Relaxed structures: Mg6ZrO8

In Mg6ZrO8, one O atom in 32 (5-fold site) was replaced by P, S or Se. All runs used one cell of 60 atoms, in which the atoms and the lattice relaxed.

Mg6ZrO8 (Fm-3m), relaxed in HSE06:
{"group": "Fm-3m", "cell": {"a": 8.573}, "sites": [["Mg", "24d", 0, 0.25, 0.25], ["O", "8c", 0.25, 0.25, 0.25], ["O", "24e", 0, 0, 0.2396], ["Zr", "4a", 0, 0, 0]]}

Mg6ZrO8 (Fm-3m), relaxed in r2SCAN+D3(BJ):
{"group": "Fm-3m", "cell": {"a": 8.537}, "sites": [["Mg", "24d", 0, 0.25, 0.25], ["O", "8c", 0.25, 0.25, 0.25], ["O", "24e", 0, 0, 0.2411], ["Zr", "4a", 0, 0, 0]]}

P substituting for O (5-fold site) in Mg6ZrO8 (Fm-3m), 1 in 32, spin-polarized, relaxed in HSE06:
{"group": "P4mm", "cell": {"a": 8.71, "c": 8.515}, "sites": [["Mg", "4d", 0.2472, 0.2472, 0.9973], ["Mg", "4d", 0.2538, 0.2538, 0.4976], ["Mg", "4e", 0, 0.2405, 0.2544], ["Mg", "4e", 0, 0.2485, 0.7473], ["Mg", "4f", 0.2246, 0.5, 0.2336], ["Mg", "4f", 0.2492, 0.5, 0.7531], ["O", "1a", 0, 0, 0.2395], ["O", "1a", 0, 0, 0.7563], ["O", "1b", 0.5, 0.5, 0.7686], ["O", "2c", 0, 0.5, 0.2593], ["O", "2c", 0, 0.5, 0.7433], ["O", "4d", 0.2407, 0.2407, 0.2466], ["O", "4d", 0.2498, 0.2498, 0.7495], ["O", "4e", 0, 0.2366, 0.9969], ["O", "4e", 0, 0.2633, 0.5001], ["O", "4f", 0.2352, 0.5, 0.5054], ["O", "4f", 0.2613, 0.5, 0.9968], ["P", "1b", 0.5, 0.5, 0.3014], ["Zr", "1a", 0, 0, 0.9965], ["Zr", "1b", 0.5, 0.5, 0.0085], ["Zr", "2c", 0, 0.5, 0.5048]]}

P substituting for O (5-fold site) in Mg6ZrO8 (Fm-3m), 1 in 32, spin-polarized, relaxed in PBEsol:
{"group": "P4mm", "cell": {"a": 8.712, "c": 8.522}, "sites": [["Mg", "4d", 0.2477, 0.2477, 0.9973], ["Mg", "4d", 0.2532, 0.2532, 0.4972], ["Mg", "4e", 0, 0.2412, 0.2534], ["Mg", "4e", 0, 0.2488, 0.7476], ["Mg", "4f", 0.2254, 0.5, 0.2343], ["Mg", "4f", 0.2503, 0.5, 0.7532], ["O", "1a", 0, 0, 0.2398], ["O", "1a", 0, 0, 0.7556], ["O", "1b", 0.5, 0.5, 0.7693], ["O", "2c", 0, 0.5, 0.2587], ["O", "2c", 0, 0.5, 0.7437], ["O", "4d", 0.2412, 0.2412, 0.2466], ["O", "4d", 0.2499, 0.2499, 0.749], ["O", "4e", 0, 0.2374, 0.9971], ["O", "4e", 0, 0.2627, 0.4998], ["O", "4f", 0.2362, 0.5, 0.5046], ["O", "4f", 0.2606, 0.5, 0.9967], ["P", "1b", 0.5, 0.5, 0.3048], ["Zr", "1a", 0, 0, 0.9965], ["Zr", "1b", 0.5, 0.5, 0.0124], ["Zr", "2c", 0, 0.5, 0.5048]]}

P substituting for O (5-fold site) in Mg6ZrO8 (Fm-3m), 1 in 32, spin-polarized, relaxed in r2SCAN:
{"group": "P4mm", "cell": {"a": 8.713, "c": 8.522}, "sites": [["Mg", "4d", 0.2474, 0.2474, 0.9973], ["Mg", "4d", 0.2532, 0.2532, 0.4976], ["Mg", "4e", 0, 0.2409, 0.2539], ["Mg", "4e", 0, 0.2487, 0.7476], ["Mg", "4f", 0.2249, 0.5, 0.2339], ["Mg", "4f", 0.2497, 0.5, 0.7531], ["O", "1a", 0, 0, 0.2402], ["O", "1a", 0, 0, 0.7557], ["O", "1b", 0.5, 0.5, 0.768], ["O", "2c", 0, 0.5, 0.2585], ["O", "2c", 0, 0.5, 0.7439], ["O", "4d", 0.2409, 0.2409, 0.2466], ["O", "4d", 0.2497, 0.2497, 0.7493], ["O", "4e", 0, 0.2374, 0.9971], ["O", "4e", 0, 0.2624, 0.5], ["O", "4f", 0.2359, 0.5, 0.5053], ["O", "4f", 0.2604, 0.5, 0.9967], ["P", "1b", 0.5, 0.5, 0.3016], ["Zr", "1a", 0, 0, 0.9966], ["Zr", "1b", 0.5, 0.5, 0.0099], ["Zr", "2c", 0, 0.5, 0.5048]]}

P substituting for O (5-fold site) in Mg6ZrO8 (Fm-3m), 1 in 32, spin-polarized, relaxed in r2SCAN+D3(BJ):
{"group": "P4mm", "cell": {"a": 8.668, "c": 8.482}, "sites": [["Mg", "4d", 0.2477, 0.2477, 0.9972], ["Mg", "4d", 0.2528, 0.2528, 0.4975], ["Mg", "4e", 0, 0.2414, 0.2535], ["Mg", "4e", 0, 0.2488, 0.7478], ["Mg", "4f", 0.2251, 0.5, 0.2342], ["Mg", "4f", 0.2502, 0.5, 0.7529], ["O", "1a", 0, 0, 0.2409], ["O", "1a", 0, 0, 0.7551], ["O", "1b", 0.5, 0.5, 0.7675], ["O", "2c", 0, 0.5, 0.2578], ["O", "2c", 0, 0.5, 0.7446], ["O", "4d", 0.2412, 0.2412, 0.2467], ["O", "4d", 0.2498, 0.2498, 0.7492], ["O", "4e", 0, 0.2383, 0.9973], ["O", "4e", 0, 0.2617, 0.4999], ["O", "4f", 0.2367, 0.5, 0.5049], ["O", "4f", 0.2596, 0.5, 0.9966], ["P", "1b", 0.5, 0.5, 0.303], ["Zr", "1a", 0, 0, 0.9968], ["Zr", "1b", 0.5, 0.5, 0.0113], ["Zr", "2c", 0, 0.5, 0.5048]]}

S substituting for O (5-fold site) in Mg6ZrO8 (Fm-3m), 1 in 32, relaxed in HSE06:
{"group": "P4mm", "cell": {"a": 8.683, "c": 8.547}, "sites": [["Mg", "4d", 0.2475, 0.2475, 0.9978], ["Mg", "4d", 0.2549, 0.2549, 0.4984], ["Mg", "4e", 0, 0.2421, 0.2546], ["Mg", "4e", 0, 0.2485, 0.7473], ["Mg", "4f", 0.2282, 0.5, 0.2365], ["Mg", "4f", 0.2479, 0.5, 0.7513], ["O", "1a", 0, 0, 0.2396], ["O", "1a", 0, 0, 0.7579], ["O", "1b", 0.5, 0.5, 0.7616], ["O", "2c", 0, 0.5, 0.2595], ["O", "2c", 0, 0.5, 0.7428], ["O", "4d", 0.2437, 0.2437, 0.2472], ["O", "4d", 0.2497, 0.2497, 0.7502], ["O", "4e", 0, 0.2371, 0.9983], ["O", "4e", 0, 0.2626, 0.4999], ["O", "4f", 0.2345, 0.5, 0.506], ["O", "4f", 0.2618, 0.5, 0.9977], ["S", "1b", 0.5, 0.5, 0.2915], ["Zr", "1a", 0, 0, 0.9974], ["Zr", "1b", 0.5, 0.5, 0.9983], ["Zr", "2c", 0, 0.5, 0.504]]}

S substituting for O (5-fold site) in Mg6ZrO8 (Fm-3m), 1 in 32, relaxed in PBEsol:
{"group": "P4mm", "cell": {"a": 8.69, "c": 8.553}, "sites": [["Mg", "4d", 0.2478, 0.2478, 0.998], ["Mg", "4d", 0.2544, 0.2544, 0.4982], ["Mg", "4e", 0, 0.2426, 0.2539], ["Mg", "4e", 0, 0.2487, 0.7475], ["Mg", "4f", 0.2287, 0.5, 0.2373], ["Mg", "4f", 0.2485, 0.5, 0.7512], ["O", "1a", 0, 0, 0.2401], ["O", "1a", 0, 0, 0.7572], ["O", "1b", 0.5, 0.5, 0.7614], ["O", "2c", 0, 0.5, 0.2588], ["O", "2c", 0, 0.5, 0.7435], ["O", "4d", 0.2441, 0.2441, 0.2473], ["O", "4d", 0.2498, 0.2498, 0.75], ["O", "4e", 0, 0.2379, 0.9984], ["O", "4e", 0, 0.2619, 0.4997], ["O", "4f", 0.2353, 0.5, 0.5055], ["O", "4f", 0.2612, 0.5, 0.9978], ["S", "1b", 0.5, 0.5, 0.2933], ["Zr", "1a", 0, 0, 0.9974], ["Zr", "1b", 0.5, 0.5, 0.9996], ["Zr", "2c", 0, 0.5, 0.5039]]}

S substituting for O (5-fold site) in Mg6ZrO8 (Fm-3m), 1 in 32, relaxed in r2SCAN:
{"group": "P4mm", "cell": {"a": 8.688, "c": 8.554}, "sites": [["Mg", "4d", 0.2477, 0.2477, 0.9979], ["Mg", "4d", 0.2543, 0.2543, 0.4985], ["Mg", "4e", 0, 0.2424, 0.2542], ["Mg", "4e", 0, 0.2486, 0.7476], ["Mg", "4f", 0.2283, 0.5, 0.2368], ["Mg", "4f", 0.2482, 0.5, 0.7512], ["O", "1a", 0, 0, 0.2404], ["O", "1a", 0, 0, 0.7572], ["O", "1b", 0.5, 0.5, 0.7607], ["O", "2c", 0, 0.5, 0.2587], ["O", "2c", 0, 0.5, 0.7435], ["O", "4d", 0.2438, 0.2438, 0.2473], ["O", "4d", 0.2497, 0.2497, 0.7501], ["O", "4e", 0, 0.238, 0.9984], ["O", "4e", 0, 0.2617, 0.4998], ["O", "4f", 0.2352, 0.5, 0.506], ["O", "4f", 0.2609, 0.5, 0.9976], ["S", "1b", 0.5, 0.5, 0.2914], ["Zr", "1a", 0, 0, 0.9975], ["Zr", "1b", 0.5, 0.5, 0.9986], ["Zr", "2c", 0, 0.5, 0.5039]]}

S substituting for O (5-fold site) in Mg6ZrO8 (Fm-3m), 1 in 32, relaxed in r2SCAN+D3(BJ):
{"group": "P4mm", "cell": {"a": 8.645, "c": 8.513}, "sites": [["Mg", "4d", 0.2479, 0.2479, 0.9979], ["Mg", "4d", 0.2539, 0.2539, 0.4985], ["Mg", "4e", 0, 0.2428, 0.2539], ["Mg", "4e", 0, 0.2488, 0.7478], ["Mg", "4f", 0.2286, 0.5, 0.2372], ["Mg", "4f", 0.2485, 0.5, 0.751], ["O", "1a", 0, 0, 0.2411], ["O", "1a", 0, 0, 0.7566], ["O", "1b", 0.5, 0.5, 0.7601], ["O", "2c", 0, 0.5, 0.258], ["O", "2c", 0, 0.5, 0.7443], ["O", "4d", 0.2441, 0.2441, 0.2473], ["O", "4d", 0.2497, 0.2497, 0.75], ["O", "4e", 0, 0.2388, 0.9985], ["O", "4e", 0, 0.2609, 0.4998], ["O", "4f", 0.2358, 0.5, 0.5056], ["O", "4f", 0.2602, 0.5, 0.9976], ["S", "1b", 0.5, 0.5, 0.2924], ["Zr", "1a", 0, 0, 0.9977], ["Zr", "1b", 0.5, 0.5, 0.9992], ["Zr", "2c", 0, 0.5, 0.504]]}

Se substituting for O (5-fold site) in Mg6ZrO8 (Fm-3m), 1 in 32, relaxed in HSE06:
{"group": "P4mm", "cell": {"a": 8.71, "c": 8.563}, "sites": [["Mg", "4d", 0.2465, 0.2465, 0.9968], ["Mg", "4d", 0.2559, 0.2559, 0.4986], ["Mg", "4e", 0, 0.2402, 0.2558], ["Mg", "4e", 0, 0.2481, 0.7466], ["Mg", "4f", 0.2237, 0.5, 0.2308], ["Mg", "4f", 0.2469, 0.5, 0.7521], ["O", "1a", 0, 0, 0.2393], ["O", "1a", 0, 0, 0.7578], ["O", "1b", 0.5, 0.5, 0.7626], ["O", "2c", 0, 0.5, 0.2597], ["O", "2c", 0, 0.5, 0.7434], ["O", "4d", 0.2423, 0.2423, 0.2462], ["O", "4d", 0.2491, 0.2491, 0.7505], ["O", "4e", 0, 0.2365, 0.9979], ["O", "4e", 0, 0.263, 0.4996], ["O", "4f", 0.2331, 0.5, 0.5099], ["O", "4f", 0.2619, 0.5, 0.9964], ["Se", "1b", 0.5, 0.5, 0.3056], ["Zr", "1a", 0, 0, 0.9968], ["Zr", "1b", 0.5, 0.5, 0.9978], ["Zr", "2c", 0, 0.5, 0.5047]]}

Se substituting for O (5-fold site) in Mg6ZrO8 (Fm-3m), 1 in 32, relaxed in PBEsol:
{"group": "P4mm", "cell": {"a": 8.717, "c": 8.565}, "sites": [["Mg", "4d", 0.247, 0.247, 0.997], ["Mg", "4d", 0.2551, 0.2551, 0.4983], ["Mg", "4e", 0, 0.2409, 0.2548], ["Mg", "4e", 0, 0.2485, 0.7469], ["Mg", "4f", 0.2244, 0.5, 0.232], ["Mg", "4f", 0.2477, 0.5, 0.7519], ["O", "1a", 0, 0, 0.2397], ["O", "1a", 0, 0, 0.7569], ["O", "1b", 0.5, 0.5, 0.7625], ["O", "2c", 0, 0.5, 0.2589], ["O", "2c", 0, 0.5, 0.744], ["O", "4d", 0.2427, 0.2427, 0.2463], ["O", "4d", 0.2493, 0.2493, 0.7502], ["O", "4e", 0, 0.2373, 0.9981], ["O", "4e", 0, 0.2624, 0.4993], ["O", "4f", 0.2339, 0.5, 0.509], ["O", "4f", 0.2615, 0.5, 0.9965], ["Se", "1b", 0.5, 0.5, 0.3083], ["Zr", "1a", 0, 0, 0.9968], ["Zr", "1b", 0.5, 0.5, 0.9996], ["Zr", "2c", 0, 0.5, 0.5045]]}

Se substituting for O (5-fold site) in Mg6ZrO8 (Fm-3m), 1 in 32, relaxed in r2SCAN:
{"group": "P4mm", "cell": {"a": 8.714, "c": 8.569}, "sites": [["Mg", "4d", 0.2468, 0.2468, 0.9969], ["Mg", "4d", 0.2552, 0.2552, 0.4988], ["Mg", "4e", 0, 0.2405, 0.2554], ["Mg", "4e", 0, 0.2484, 0.7469], ["Mg", "4f", 0.224, 0.5, 0.2313], ["Mg", "4f", 0.2473, 0.5, 0.7519], ["O", "1a", 0, 0, 0.24], ["O", "1a", 0, 0, 0.7571], ["O", "1b", 0.5, 0.5, 0.7617], ["O", "2c", 0, 0.5, 0.2588], ["O", "2c", 0, 0.5, 0.744], ["O", "4d", 0.2425, 0.2425, 0.2462], ["O", "4d", 0.2491, 0.2491, 0.7505], ["O", "4e", 0, 0.2374, 0.998], ["O", "4e", 0, 0.2621, 0.4995], ["O", "4f", 0.2337, 0.5, 0.5098], ["O", "4f", 0.2611, 0.5, 0.9963], ["Se", "1b", 0.5, 0.5, 0.3052], ["Zr", "1a", 0, 0, 0.9969], ["Zr", "1b", 0.5, 0.5, 0.9982], ["Zr", "2c", 0, 0.5, 0.5046]]}

Se substituting for O (5-fold site) in Mg6ZrO8 (Fm-3m), 1 in 32, relaxed in r2SCAN+D3(BJ):
{"group": "P4mm", "cell": {"a": 8.672, "c": 8.526}, "sites": [["Mg", "4d", 0.2471, 0.2471, 0.9969], ["Mg", "4d", 0.2545, 0.2545, 0.4986], ["Mg", "4e", 0, 0.241, 0.2549], ["Mg", "4e", 0, 0.2486, 0.7472], ["Mg", "4f", 0.2243, 0.5, 0.2319], ["Mg", "4f", 0.2477, 0.5, 0.7517], ["O", "1a", 0, 0, 0.2407], ["O", "1a", 0, 0, 0.7565], ["O", "1b", 0.5, 0.5, 0.761], ["O", "2c", 0, 0.5, 0.2581], ["O", "2c", 0, 0.5, 0.7448], ["O", "4d", 0.2427, 0.2427, 0.2463], ["O", "4d", 0.2492, 0.2492, 0.7503], ["O", "4e", 0, 0.2382, 0.9983], ["O", "4e", 0, 0.2613, 0.4995], ["O", "4f", 0.2344, 0.5, 0.5092], ["O", "4f", 0.2604, 0.5, 0.9963], ["Se", "1b", 0.5, 0.5, 0.3063], ["Zr", "1a", 0, 0, 0.997], ["Zr", "1b", 0.5, 0.5, 0.999], ["Zr", "2c", 0, 0.5, 0.5046]]}
